Relaxed structures: NbC on Cd2SeTe(001)

The contact is strained to fit the semiconductor's face, in one or more orientations, and the learned potential PET-MAD chose the terminations. DFT then relaxed each cell, with the semiconductor's middle held.

A periodic cell with two interfaces (C20Cd16Nb24Se12Te8), relaxed in r2SCAN:
80
Lattice="4.5002 4.5008 0 -4.5002 4.5008 0 -0.0151 2.2059 41.1809" pbc="T T T"
Cd -2.25 2.25 0
Cd 2.25 2.25 0
Te 0 2.25 1.693
Te 0 6.751 1.693
Cd 0 4.501 3.385
Cd 0 9.002 3.385
Se -2.25 4.501 4.854
Se 2.25 4.501 4.854
Cd -2.25 6.751 6.324
Cd 2.25 6.751 6.324
Te 0 6.744 7.998
Te -0.002 2.247 8.051
Cd 0.046 4.527 9.725
Cd -0.08 8.965 9.714
Se 2.239 4.467 11.083
Se -1.111 5.544 12.242
Se 1.107 7.896 12.236
C 1.076 3.32 13.608
Nb 1.236 5.509 13.578
C 3.414 5.624 13.607
Nb -1.241 7.934 13.584
Nb -1.057 3.269 13.689
Nb -3.453 5.673 13.688
C -1.118 7.838 15.746
C -1.126 3.343 15.772
Nb 1.15 3.381 15.84
C -3.383 5.595 15.761
C 1.111 5.603 15.758
Nb 3.336 5.565 15.84
Nb -1.092 5.618 15.854
Nb 1.097 7.81 15.854
Nb -1.126 3.345 18.002
C 1.117 3.337 18.039
Nb -3.377 5.593 17.98
C -1.127 5.595 17.999
Nb 1.126 5.59 18.006
C 3.38 5.596 18.04
Nb -1.133 7.842 17.983
C 1.12 7.842 18.002
C -3.385 5.588 20.218
C -1.124 7.849 20.22
C -1.125 3.343 20.257
Nb 1.124 3.343 20.277
Nb -1.129 5.599 20.253
C 1.12 5.591 20.259
Nb 3.37 5.59 20.278
Nb 1.121 7.842 20.256
Nb -1.105 3.376 22.404
Nb -3.342 5.622 22.418
Nb 1.087 5.568 22.404
Nb -1.155 7.805 22.418
C 1.115 3.351 22.513
C -1.12 5.58 22.5
C 3.375 5.589 22.498
C 1.122 7.846 22.486
Nb 3.449 5.514 24.57
Nb 1.049 7.917 24.569
Nb 1.212 3.229 24.674
C -3.406 5.55 24.65
Nb -1.217 5.702 24.68
C -1.095 7.88 24.652
Se -1.18 3.358 26.017
Se 1.172 5.576 26.019
Se -2.247 6.711 27.179
Cd 2.173 4.403 28.534
Cd -2.219 4.525 28.542
Te -0.023 8.96 30.179
Te -0.019 4.454 30.284
Cd 0 2.173 31.931
Cd -0.033 6.739 31.926
Se -2.266 6.707 33.404
Se 2.232 6.707 33.381
Cd -2.265 4.456 34.857
Cd 2.235 4.456 34.857
Te -0.015 4.456 36.55
Te -0.015 8.957 36.55
Cd -0.015 2.206 38.241
Cd -0.015 6.707 38.241
Se -2.265 6.707 39.711
Se 2.235 6.707 39.711
